Relaxed surfaces of Pd15Se2 (Cmmm)

Miller indices refer to the conventional cell with roughly a = 68.6 Å, b = 3.9 Å, c = 3.9 Å. A slab's termination, or an adsorbate's site, needn't be the most stable one. Unless it was free, the lattice is the bulk crystal's, which may come from another functional.

A (401) slab (90 Pd and 12 Se atoms, net moment 7.4 μB), relaxed in r2SCAN with the first 54 atoms held:
102
Lattice="3.9523 0 0 -1.9762 35.1327 0 0 0 28.8669" pbc="T T F"
Pd 0 29.534 11.443
Pd 0 11.106 11.642
Pd 0 20.282 11.551
Pd 0 1.782 11.767
Pd 1.976 27.59 11.892
Pd 1.976 18.414 11.983
Pd 1.976 9.163 12.091
Pd 0 34.972 12.216
Pd 0 16.525 12.42
Pd 0 7.222 12.54
Pd 1.976 24.541 12.597
Se 1.976 33.447 12.569
Pd 1.976 14.605 12.864
Pd 0 31.92 12.922
Pd 0 22.573 13.052
Pd 0 4.17 13.246
Se 0 13.078 13.217
Pd 1.976 29.975 13.371
Pd 1.976 20.717 13.481
Pd 1.976 11.552 13.569
Pd 1.976 2.227 13.695
Pd 0 28.035 13.82
Pd 0 18.871 13.908
Pd 0 9.612 14.018
Pd 0 0.285 14.144
Se 1.976 26.51 14.172
Pd 1.976 17.014 14.337
Pd 1.976 7.667 14.467
Pd 0 24.983 14.525
Se 0 6.141 14.82
Pd 0 15.047 14.792
Pd 1.976 32.366 14.849
Pd 1.976 23.062 14.969
Pd 1.976 4.615 15.173
Pd 0 30.425 15.298
Pd 0 21.173 15.406
Pd 0 11.997 15.497
Pd 0 2.673 15.622
Pd 1.976 28.481 15.747
Pd 1.976 19.305 15.838
Pd 1.976 10.054 15.946
Pd 1.976 0.731 16.071
Pd 0 17.416 16.274
Pd 0 8.113 16.395
Se 1.976 34.338 16.423
Pd 1.976 25.432 16.452
Pd 1.976 15.496 16.718
Pd 0 32.811 16.776
Pd 0 23.464 16.907
Pd 0 5.061 17.1
Se 0 13.969 17.071
Pd 1.976 30.866 17.226
Pd 1.976 21.608 17.336
Pd 1.976 12.443 17.424
Pd 1.976 30.409 7.266
Pd 0 28.647 7.768
Pd 0 0.829 8.115
Pd 1.976 26.832 8.094
Pd 0 34.082 8.447
Se 1.976 32.569 8.48
Pd 1.976 23.494 8.79
Pd 0 31.112 9.037
Pd 0 21.642 9.256
Pd 0 3.209 9.425
Pd 1.976 19.829 9.661
Pd 1.976 29.125 9.655
Pd 1.976 1.351 9.853
Pd 0 27.069 10.033
Pd 0 17.98 10.087
Se 1.976 25.531 10.151
Pd 1.976 34.469 10.333
Pd 1.976 16.138 10.531
Pd 0 24.084 10.656
Se 0 5.204 10.852
Pd 1.976 6.64 10.852
Pd 1.976 31.562 10.935
Pd 0 14.179 10.994
Pd 1.976 22.165 11.167
Pd 1.976 3.723 11.311
Pd 1.976 3.145 17.548
Pd 0 28.888 17.642
Pd 0 19.75 17.74
Pd 0 10.556 17.847
Pd 0 1.256 17.895
Se 1.976 27.401 18.047
Pd 1.976 17.877 18.182
Pd 1.976 8.629 18.347
Pd 0 25.89 18.334
Pd 1.976 5.713 18.742
Pd 0 15.92 18.662
Se 0 7.15 18.808
Pd 1.976 23.923 18.751
Pd 0 22.039 19.231
Pd 0 12.993 19.316
Pd 1.976 20.187 19.649
Pd 1.976 11.007 19.812
Pd 0 18.313 20.039
Pd 0 9.162 20.217
Pd 1.976 16.411 20.561
Se 0 14.947 20.989
Pd 1.976 13.437 21.2
Pd 0 11.548 21.549

A (601) slab (90 Pd and 12 Se atoms, net moment 7.4 μB), relaxed in r2SCAN with the first 54 atoms held:
102
Lattice="3.9523 0 0 -1.9762 36.2293 0 0 0 28.4944" pbc="T T F"
Pd 0 13.146 11.358
Pd 0 24.698 11.539
Pd 0 18.617 11.554
Pd 0 30.211 11.722
Pd 1.976 5.772 11.821
Pd 1.976 11.262 12.011
Pd 1.976 16.755 12.2
Pd 1.976 22.898 12.164
Se 1.976 28.731 12.235
Pd 1.976 34.626 12.284
Pd 0 3.888 12.474
Pd 0 9.379 12.664
Se 0 15.274 12.713
Pd 0 27.251 12.748
Pd 0 21.108 12.784
Pd 0 32.744 12.937
Pd 1.976 2.004 13.127
Pd 1.976 13.794 13.226
Pd 1.976 19.307 13.409
Pd 1.976 25.388 13.394
Se 0 0.525 13.64
Pd 1.976 30.859 13.59
Pd 0 6.42 13.69
Pd 0 11.913 13.879
Pd 0 23.556 14.029
Pd 0 17.399 14.07
Pd 0 35.274 14.153
Pd 1.976 4.536 14.343
Pd 1.976 10.027 14.533
Pd 1.976 27.902 14.616
Pd 1.976 21.745 14.657
Pd 1.976 33.388 14.807
Pd 0 2.652 14.996
Se 0 8.547 15.046
Pd 0 14.442 15.096
Pd 0 19.913 15.292
Pd 0 25.994 15.277
Pd 0 31.507 15.46
Pd 1.976 7.068 15.559
Pd 1.976 12.558 15.749
Pd 1.976 18.051 15.938
Pd 1.976 24.194 15.902
Se 1.976 30.027 15.973
Pd 1.976 35.922 16.022
Pd 0 5.184 16.212
Pd 0 10.675 16.402
Se 0 16.57 16.451
Pd 0 22.404 16.522
Pd 0 28.547 16.486
Pd 0 34.04 16.675
Pd 1.976 3.3 16.865
Pd 1.976 15.09 16.964
Pd 1.976 20.603 17.146
Pd 1.976 26.684 17.132
Pd 1.976 25.089 7.25
Pd 1.976 30.721 7.555
Pd 0 23.343 7.902
Pd 0 28.881 8.089
Se 1.976 27.371 8.271
Pd 1.976 21.611 8.494
Pd 1.976 33.221 8.612
Pd 0 2.518 8.961
Pd 0 25.964 8.954
Pd 0 19.819 9.09
Pd 0 31.439 9.228
Pd 1.976 0.671 9.509
Pd 1.976 18.029 9.716
Pd 1.976 24.104 9.738
Se 1.976 35.391 9.742
Pd 1.976 29.488 9.911
Pd 0 5.044 9.994
Pd 0 22.251 10.335
Pd 0 16.132 10.386
Pd 0 33.986 10.41
Pd 1.976 3.244 10.621
Pd 1.976 26.657 10.804
Pd 1.976 20.437 10.942
Pd 1.976 8.619 11.049
Pd 1.976 32.075 11.114
Se 0 7.187 11.197
Pd 0 1.293 11.324
Pd 1.976 32.212 17.222
Pd 0 7.629 17.397
Se 0 1.884 17.478
Pd 1.976 0.454 17.637
Pd 0 13.267 17.586
Pd 0 24.845 17.74
Pd 0 18.692 17.821
Pd 1.976 5.857 18.089
Pd 1.976 11.421 18.29
Pd 1.976 23.05 18.371
Pd 0 4.063 18.655
Pd 0 15.848 18.789
Pd 1.976 8.571 18.859
Se 0 10.005 18.92
Pd 0 21.217 18.952
Pd 1.976 13.936 19.497
Pd 1.976 19.38 19.66
Pd 0 12.152 20.1
Se 0 17.97 20.235
Pd 1.976 16.498 20.617
Pd 0 14.66 21.17

A (910) slab (90 Pd and 12 Se atoms, net moment 7 μB), relaxed in r2SCAN with the first 37 atoms held:
102
Lattice="3.9562 0 0 0 38.5749 0 0 0 25.7199" pbc="T T F"
Pd 0 2.676 10.883
Pd 0 33.108 11.106
Pd 0 24.966 11.33
Pd 0 8.134 11.492
Pd 1.978 12.524 11.546
Pd 0 16.847 11.566
Pd 0 38.568 11.716
Pd 1.978 4.442 11.801
Pd 0 30.428 11.941
Pd 1.978 34.877 12.026
Pd 0 22.288 12.165
Pd 1.978 26.737 12.25
Pd 1.978 9.922 12.421
Pd 0 14.216 12.425
Se 0 5.832 12.523
Pd 1.978 18.6 12.476
Pd 1.978 1.761 12.635
Se 0 36.266 12.747
Pd 1.978 32.197 12.86
Se 0 28.128 12.973
Pd 1.978 24.058 13.085
Pd 1.978 7.219 13.244
Se 0 19.987 13.197
Pd 0 11.603 13.295
Pd 1.978 15.897 13.298
Pd 1.978 37.657 13.47
Pd 0 3.531 13.555
Pd 1.978 29.517 13.694
Pd 0 33.966 13.779
Pd 1.978 21.377 13.919
Pd 0 25.826 14.004
Pd 0 8.972 14.154
Pd 1.978 13.295 14.174
Pd 0 17.685 14.228
Pd 0 0.853 14.39
Pd 0 31.286 14.614
Pd 0 23.143 14.837
Pd 0 12.703 7.335
Pd 0 4.541 7.607
Pd 0 34.978 7.825
Pd 0 10.062 8.051
Pd 1.978 14.369 8.127
Pd 0 1.902 8.256
Pd 1.978 6.28 8.414
Pd 0 32.331 8.48
Pd 1.978 36.722 8.637
Pd 0 24.205 8.745
Se 0 7.737 8.849
Pd 1.978 11.728 8.912
Pd 0 16.024 8.95
Pd 1.978 3.577 9.147
Pd 1.978 28.647 9.085
Se 0 38.175 9.09
Pd 1.978 20.488 9.297
Se 0 30.04 9.377
Pd 1.978 34.02 9.363
Se 0 21.88 9.614
Pd 1.978 25.896 9.57
Pd 1.978 9.035 9.717
Pd 1.978 17.7 9.741
Pd 1.978 0.891 9.943
Pd 0 13.429 9.854
Pd 0 5.408 10.121
Pd 1.978 31.36 10.179
Pd 0 35.839 10.344
Pd 1.978 23.213 10.395
Pd 0 27.571 10.499
Pd 0 10.79 10.683
Pd 1.978 15.142 10.709
Pd 0 19.402 10.691
Pd 0 6.418 15.028
Pd 1.978 10.677 15.011
Pd 0 15.029 15.037
Pd 0 36.829 15.233
Pd 1.978 2.603 15.324
Pd 0 28.679 15.446
Pd 0 20.412 15.601
Pd 1.978 33.028 15.551
Pd 1.978 24.894 15.765
Pd 0 12.39 15.866
Pd 1.978 8.12 15.978
Pd 1.978 16.783 16.002
Se 0 3.934 16.11
Pd 1.978 38.493 16.16
Se 0 34.353 16.335
Pd 1.978 5.329 16.417
Pd 1.978 30.348 16.375
Pd 1.978 22.233 16.579
Se 0 26.212 16.568
Pd 1.978 35.742 16.634
Pd 0 9.795 16.77
Pd 1.978 14.092 16.808
Se 0 18.083 16.872
Pd 1.978 27.603 16.863
Pd 0 1.609 16.974
Pd 0 32.032 17.203
Pd 1.978 19.536 17.31
Pd 0 23.921 17.463
Pd 1.978 11.45 17.593
Pd 0 15.757 17.669
Pd 0 21.278 18.119
Pd 0 13.116 18.385

A (910) slab (90 Pd and 12 Se atoms, net moment 7.9 μB), relaxed in r2SCAN with the first 36 atoms held:
102
Lattice="3.9562 0 0 0 38.5749 0 0 0 24.5782" pbc="T T F"
Pd 0 6.32 10.424
Pd 0 36.753 10.647
Pd 0 28.61 10.87
Pd 0 11.778 11.033
Pd 1.978 16.169 11.087
Pd 0 20.492 11.106
Pd 0 3.637 11.257
Pd 1.978 8.086 11.342
Pd 0 34.072 11.482
Pd 1.978 38.522 11.566
Pd 0 25.932 11.706
Pd 1.978 30.382 11.791
Pd 1.978 13.567 11.962
Pd 0 17.86 11.966
Pd 1.978 22.244 12.017
Se 0 9.476 12.064
Pd 1.978 5.405 12.176
Se 0 1.336 12.288
Pd 1.978 35.841 12.401
Se 0 31.772 12.513
Pd 1.978 27.703 12.626
Se 0 23.632 12.738
Pd 1.978 10.864 12.785
Pd 0 15.248 12.836
Pd 1.978 19.541 12.839
Pd 1.978 2.726 13.011
Pd 0 7.176 13.095
Pd 1.978 33.161 13.235
Pd 0 37.611 13.32
Pd 1.978 25.022 13.46
Pd 0 29.471 13.545
Pd 0 12.616 13.695
Pd 1.978 16.939 13.714
Pd 0 21.33 13.769
Pd 0 4.498 13.931
Pd 0 34.93 14.154
Pd 0 0.053 7.373
Pd 0 13.779 7.646
Pd 0 30.473 7.602
Pd 1.978 18.041 7.717
Pd 0 5.596 7.836
Pd 0 22.321 7.805
Pd 0 35.986 8.025
Pd 1.978 1.795 8.183
Pd 1.978 10.018 8.234
Pd 0 27.831 8.248
Se 0 11.42 8.444
Pd 1.978 32.216 8.41
Pd 1.978 15.428 8.466
Pd 0 19.681 8.473
Se 0 3.256 8.625
Pd 1.978 24.063 8.625
Pd 1.978 7.258 8.659
Se 0 33.681 8.842
Pd 1.978 37.663 8.908
Se 0 25.521 9.072
Pd 1.978 29.509 9.138
Pd 1.978 12.743 9.26
Pd 0 17.051 9.283
Pd 1.978 21.329 9.328
Pd 1.978 4.548 9.472
Pd 0 8.91 9.588
Pd 1.978 34.97 9.707
Pd 0 0.92 9.885
Pd 1.978 26.818 9.935
Pd 0 31.345 10.114
Pd 0 14.453 10.247
Pd 1.978 18.759 10.25
Pd 0 23.187 10.331
Pd 0 26.793 14.304
Pd 0 9.917 14.47
Pd 1.978 14.349 14.552
Pd 0 18.652 14.555
Pd 0 1.757 14.69
Pd 1.978 6.29 14.868
Pd 0 32.325 14.999
Pd 1.978 36.7 15.104
Pd 0 24.219 15.209
Pd 1.978 28.539 15.302
Pd 1.978 11.778 15.473
Pd 0 16.054 15.519
Pd 1.978 20.356 15.54
Pd 1.978 3.594 15.667
Se 0 7.584 15.741
Pd 1.978 33.993 15.919
Se 0 37.992 15.951
Pd 1.978 25.853 16.123
Se 0 29.861 16.101
Pd 1.978 9.045 16.176
Pd 0 13.425 16.329
Pd 1.978 17.674 16.337
Pd 1.978 0.883 16.389
Se 0 21.673 16.366
Pd 1.978 31.248 16.413
Pd 1.978 23.083 16.528
Pd 0 5.273 16.551
Pd 0 35.654 16.742
Pd 0 27.516 16.918
Pd 0 10.785 16.995
Pd 1.978 15.063 17.086
Pd 0 2.63 17.198
Pd 0 19.318 17.159

A (10 0 1) slab (90 Pd and 12 Se atoms, net moment 8.9 μB), relaxed in r2SCAN with the first 37 atoms held:
102
Lattice="3.9523 0 0 -1.9762 39.5346 0 0 0 24.4315" pbc="T T F"
Pd 0 36.063 10.441
Pd 0 27.941 10.565
Pd 0 19.794 10.704
Pd 0 11.648 10.842
Pd 0 3.526 10.967
Pd 0 38.741 11.178
Pd 0 30.654 11.282
Pd 0 22.51 11.419
Pd 1.976 34.356 11.427
Pd 0 14.366 11.556
Pd 1.976 26.212 11.564
Pd 0 6.225 11.691
Pd 1.976 18.068 11.701
Pd 1.976 9.924 11.838
Pd 1.976 1.847 11.937
Pd 1.976 37.092 12.131
Se 0 33 12.211
Se 0 24.855 12.348
Pd 1.976 28.927 12.28
Pd 1.976 20.784 12.416
Se 0 16.713 12.484
Se 0 8.569 12.622
Pd 1.976 12.641 12.553
Pd 1.976 4.477 12.702
Pd 0 0.187 12.896
Pd 1.976 31.644 12.995
Pd 1.976 23.5 13.132
Pd 0 35.343 13.142
Pd 1.976 15.356 13.268
Pd 0 27.202 13.277
Pd 1.976 7.212 13.406
Pd 0 19.058 13.414
Pd 0 10.915 13.551
Pd 0 2.827 13.655
Pd 0 38.043 13.866
Pd 0 29.92 13.991
Pd 0 21.774 14.129
Pd 0 25.939 7.375
Pd 0 17.782 7.51
Pd 0 9.646 7.646
Pd 0 1.494 7.699
Pd 0 28.616 7.91
Pd 0 36.774 7.88
Pd 0 20.45 8.044
Pd 0 12.308 8.182
Pd 0 4.15 8.317
Pd 1.976 24.227 8.259
Pd 1.976 32.333 8.313
Pd 1.976 16.08 8.396
Pd 1.976 7.95 8.522
Pd 0 39.415 8.512
Se 0 30.952 8.707
Pd 1.976 35.131 8.711
Se 0 22.789 8.773
Se 0 14.645 8.915
Pd 1.976 26.96 8.868
Se 0 6.507 9.004
Pd 1.976 18.814 9.007
Pd 1.976 10.674 9.147
Pd 1.976 2.516 9.244
Pd 1.976 37.79 9.417
Pd 1.976 29.658 9.564
Pd 1.976 21.534 9.686
Pd 0 33.453 9.698
Pd 1.976 13.391 9.826
Pd 0 25.177 9.927
Pd 1.976 5.251 9.96
Pd 0 17.033 10.064
Pd 0 8.884 10.2
Pd 0 0.863 10.264
Pd 0 13.63 14.193
Pd 0 5.483 14.338
Pd 1.976 1.166 14.568
Pd 0 32.569 14.706
Pd 0 24.414 14.858
Pd 1.976 36.347 14.859
Pd 0 16.256 14.99
Pd 1.976 28.222 15.004
Pd 0 8.086 15.144
Pd 1.976 20.081 15.14
Pd 1.976 11.92 15.26
Pd 1.976 3.77 15.408
Pd 1.976 39.054 15.593
Pd 1.976 30.934 15.709
Se 0 35.059 15.755
Pd 1.976 22.796 15.859
Se 0 26.932 15.85
Pd 1.976 14.638 15.969
Se 0 18.794 15.993
Pd 1.976 6.425 16.107
Se 0 10.621 16.118
Pd 1.976 33.682 16.099
Pd 1.976 25.558 16.219
Pd 0 2.15 16.323
Pd 1.976 17.41 16.334
Pd 1.976 9.237 16.488
Pd 0 37.406 16.517
Pd 0 29.289 16.615
Pd 0 13.003 16.831
Pd 0 21.151 16.751
Pd 0 4.798 16.922
Pd 1.976 0.532 17.135

A (10 0 1) slab (90 Pd and 12 Se atoms, net moment 8.9 μB), relaxed in r2SCAN with the first 38 atoms held:
102
Lattice="3.9523 0 0 -1.9762 39.5346 0 0 0 24.4178" pbc="T T F"
Pd 0 18.248 10.302
Pd 0 10.126 10.427
Pd 0 1.979 10.565
Pd 1.976 33.368 10.704
Pd 1.976 25.245 10.828
Pd 0 20.926 11.039
Pd 0 12.839 11.144
Pd 0 4.695 11.28
Pd 1.976 16.542 11.289
Pd 1.976 8.397 11.426
Pd 1.976 36.086 11.417
Pd 1.976 0.253 11.563
Pd 1.976 27.945 11.553
Pd 0 31.644 11.7
Pd 0 23.566 11.798
Pd 1.976 19.277 11.993
Pd 1.976 11.112 12.142
Se 0 15.185 12.073
Se 0 7.04 12.21
Pd 1.976 2.969 12.278
Se 1.976 38.432 12.346
Pd 0 34.361 12.414
Se 1.976 30.288 12.483
Pd 0 26.196 12.563
Pd 1.976 21.906 12.758
Pd 1.976 13.829 12.856
Pd 1.976 5.685 12.993
Pd 0 17.528 13.003
Pd 0 9.387 13.139
Pd 0 37.076 13.13
Pd 0 1.243 13.276
Pd 0 28.931 13.267
Pd 1.976 32.634 13.412
Pd 1.976 24.546 13.517
Pd 0 20.228 13.728
Pd 0 12.105 13.852
Pd 0 3.959 13.991
Pd 1.976 35.347 14.129
Pd 1.976 39.498 7.367
Pd 1.976 31.366 7.509
Pd 1.976 23.214 7.56
Pd 0 18.959 7.743
Pd 0 10.773 7.811
Pd 0 2.637 7.905
Pd 1.976 34.028 8.044
Pd 1.976 14.514 8.173
Pd 1.976 25.87 8.179
Pd 1.976 6.349 8.344
Pd 0 37.795 8.254
Pd 0 21.6 8.374
Pd 0 29.669 8.385
Se 0 13.138 8.577
Pd 1.976 17.314 8.564
Se 0 4.966 8.698
Pd 1.976 9.116 8.709
Se 1.976 36.365 8.775
Pd 1.976 0.989 8.863
Se 1.976 28.228 8.868
Pd 0 32.393 9.009
Pd 0 24.235 9.105
Pd 1.976 19.974 9.28
Pd 1.976 11.835 9.416
Pd 0 15.642 9.546
Pd 1.976 3.684 9.561
Pd 0 7.484 9.713
Pd 0 35.111 9.687
Pd 0 26.971 9.822
Pd 1.976 38.752 9.924
Pd 1.976 22.583 10.126
Pd 1.976 30.604 10.062
Pd 1.976 27.203 14.2
Pd 0 22.886 14.43
Pd 0 14.869 14.497
Pd 0 6.604 14.708
Pd 1.976 18.499 14.733
Pd 1.976 10.393 14.856
Pd 1.976 37.984 14.855
Pd 1.976 2.26 15.005
Pd 1.976 29.807 15.006
Pd 0 33.64 15.137
Pd 0 25.489 15.27
Pd 1.976 21.234 15.451
Pd 1.976 13.086 15.552
Pd 1.976 4.975 15.71
Se 0 9.108 15.717
Se 0 17.242 15.69
Se 0 0.971 15.849
Pd 0 36.36 15.857
Pd 0 28.144 15.969
Se 1.976 32.337 15.981
Pd 1.976 7.733 16.091
Pd 1.976 15.805 16.177
Pd 1.976 23.868 16.182
Pd 0 39.129 16.213
Pd 0 19.599 16.377
Pd 0 30.952 16.356
Pd 0 11.436 16.512
Pd 0 3.33 16.613
Pd 1.976 34.701 16.743
Pd 1.976 26.517 16.784
Pd 0 22.253 16.996
Pd 0 14.104 17.052

A (801) slab (90 Pd and 12 Se atoms, net moment 7.7 μB), relaxed in r2SCAN with the first 38 atoms held:
102
Lattice="3.9523 0 0 -1.9762 37.711 0 0 0 25.0689" pbc="T T F"
Pd 0 10.463 10.625
Pd 0 24.706 10.578
Pd 1.976 14.913 10.747
Pd 1.976 29.089 10.731
Pd 0 4.98 10.98
Pd 0 18.583 11.229
Pd 0 32.759 11.213
Pd 1.976 37.208 11.336
Pd 1.976 22.966 11.382
Pd 0 13.106 11.582
Pd 0 27.255 11.578
Pd 1.976 3.171 11.817
Pd 0 7.62 11.939
Se 1.976 31.338 11.87
Pd 0 21.206 12.196
Pd 0 35.4 12.172
Pd 1.976 11.293 12.42
Pd 1.976 25.526 12.378
Se 0 1.75 12.474
Pd 0 15.742 12.543
Pd 0 29.915 12.528
Pd 1.976 5.81 12.776
Pd 1.976 19.417 13.023
Pd 1.976 33.59 13.009
Pd 1.976 0.328 13.131
Se 0 9.871 13.078
Pd 0 23.806 13.173
Pd 1.976 13.932 13.38
Pd 1.976 28.126 13.355
Pd 0 4.001 13.612
Pd 1.976 8.45 13.735
Se 0 17.994 13.681
Pd 1.976 22.076 13.973
Pd 1.976 36.226 13.969
Pd 0 12.123 14.216
Pd 0 26.366 14.169
Pd 1.976 16.573 14.338
Pd 1.976 30.749 14.322
Pd 1.976 27.241 7.265
Pd 0 3.279 7.628
Pd 0 17.017 7.742
Pd 1.976 35.395 7.873
Pd 1.976 21.311 7.953
Pd 0 25.54 8.034
Pd 0 30.978 8.012
Pd 0 11.445 8.166
Se 1.976 29.572 8.197
Pd 1.975 1.495 8.351
Pd -0.001 5.894 8.403
Pd -0.001 33.72 8.6
Se 3.951 0.008 8.716
Pd 0 19.593 8.671
Pd 1.976 23.902 8.747
Pd 1.976 9.646 8.903
Pd 0 14.054 8.947
Pd 0 28.204 8.921
Pd 1.976 4.169 9.204
Se 0 8.167 9.328
Pd 1.976 32.03 9.422
Pd 1.976 17.801 9.46
Pd 0 22.204 9.545
Pd 0 36.395 9.521
Pd 1.976 12.316 9.772
Pd 1.976 26.447 9.83
Se 0 16.257 9.98
Pd 0 2.281 10.092
Pd 1.976 6.827 10.127
Pd 1.976 20.425 10.435
Pd 1.976 34.577 10.45
Pd 0.001 6.623 14.494
Pd 0 20.248 14.835
Pd 0 34.375 14.817
Pd 0 1.211 14.856
Pd 1.976 24.618 14.933
Pd 0 14.797 15.117
Pd 0 28.912 15.107
Pd 1.977 4.806 15.424
Pd 0 9.155 15.516
Se 1.976 33.027 15.625
Pd 0 37.031 15.743
Pd 0 22.838 15.8
Pd 1.976 13.03 16.024
Pd 1.977 27.126 15.987
Pd 0 17.369 16.145
Pd 0 31.553 16.08
Se 0 3.479 16.226
Pd 1.977 7.482 16.347
Pd 1.976 35.304 16.543
Pd 1.976 1.992 16.601
Pd 1.977 21.124 16.682
Pd 0 25.431 16.748
Se 0 11.683 16.78
Pd 1.976 29.747 16.836
Pd 1.976 10.257 16.857
Pd 1.977 15.668 16.972
Pd 0.001 5.805 17.071
Pd 0 0.206 17.319
Se 0 19.701 17.263
Pd 1.976 23.777 17.426
Pd 0 28.023 17.58
Pd 0 13.976 17.696
Pd 1.976 18.354 17.663

A (601) slab (90 Pd and 12 Se atoms, net moment 7.8 μB), relaxed in r2SCAN with the first 38 atoms held:
102
Lattice="3.9523 0 0 -1.9762 36.2293 0 0 0 25.3039" pbc="T T F"
Pd 0 18.695 10.605
Pd 0 24.852 10.564
Pd 1.976 0.341 10.688
Pd 1.976 5.832 10.878
Pd 1.976 11.323 11.068
Pd 1.976 23.041 11.192
Pd 1.976 29.198 11.151
Pd 1.976 34.684 11.342
Pd 0 3.948 11.531
Se 0 9.843 11.581
Pd 0 15.738 11.63
Pd 0 21.209 11.827
Pd 0 27.29 11.812
Pd 0 32.803 11.994
Pd 1.976 8.364 12.094
Pd 1.976 13.854 12.284
Pd 1.976 25.49 12.436
Pd 1.976 19.347 12.473
Se 1.976 31.323 12.507
Pd 0 0.989 12.557
Pd 0 6.48 12.747
Pd 0 11.971 12.936
Se 0 17.866 12.986
Pd 0 29.843 13.021
Pd 0 23.7 13.057
Pd 0 35.336 13.21
Pd 1.976 4.596 13.4
Pd 1.976 16.387 13.499
Pd 1.976 21.899 13.681
Pd 1.976 27.98 13.666
Se 0 3.117 13.913
Pd 1.976 33.451 13.863
Pd 0 9.012 13.963
Pd 0 14.506 14.151
Pd 0 19.991 14.343
Pd 0 26.148 14.302
Pd 1.976 1.637 14.426
Pd 1.976 7.128 14.616
Pd 1.976 4.563 7.387
Pd 1.976 27.711 7.52
Pd 1.976 9.953 7.567
Pd 1.976 21.728 7.63
Se 0 8.574 7.846
Pd 1.976 33.316 7.82
Pd 0 2.745 7.862
Pd 0 14.318 8.011
Pd 0 25.962 8.127
Pd 0 19.943 8.206
Pd 1.976 7.11 8.308
Pd 0 31.473 8.372
Pd 1.976 12.554 8.557
Se 1.976 29.96 8.609
Pd 1.976 24.245 8.674
Pd 1.976 18.062 8.787
Pd 1.976 35.85 8.816
Pd 0 5.253 9.079
Se 0 16.545 9.093
Pd 0 10.758 9.191
Pd 0 22.466 9.302
Pd 0 28.551 9.255
Pd 0 34.047 9.482
Pd 1.976 3.23 9.75
Pd 1.976 15.121 9.746
Se 0 1.708 10.031
Pd 1.976 20.602 10.005
Pd 1.976 26.679 9.996
Pd 0 7.747 10.199
Pd 1.976 32.09 10.186
Pd 0 13.206 10.472
Pd 1.976 12.607 14.805
Pd 1.976 24.347 14.907
Pd 1.976 30.573 14.85
Pd 1.976 36.001 15.026
Pd 0 5.239 15.273
Pd 0 17.094 15.306
Se 0 11.209 15.441
Pd 0 22.514 15.493
Pd 0 28.615 15.47
Pd 1.976 9.639 15.808
Pd 0 34.103 15.756
Pd 1.976 15.125 16.01
Pd 1.976 20.636 16.237
Pd 1.976 26.735 16.184
Pd 0 2.241 16.306
Pd 0 7.746 16.435
Se 1.976 32.685 16.417
Pd 0 13.313 16.666
Pd 0 31.162 16.687
Pd 0 24.953 16.811
Pd 1.976 0.45 16.946
Se 0 19.226 16.885
Pd 1.976 5.91 17.12
Pd 1.976 17.707 17.115
Pd 1.976 29.28 17.243
Pd 1.976 23.232 17.349
Pd 1.976 34.915 17.494
Se 0 4.456 17.631
Pd 0 10.241 17.594
Pd 0 15.857 17.663
Pd 0 27.489 17.841
Pd 1.976 3.075 17.921
Pd 0 21.482 17.966
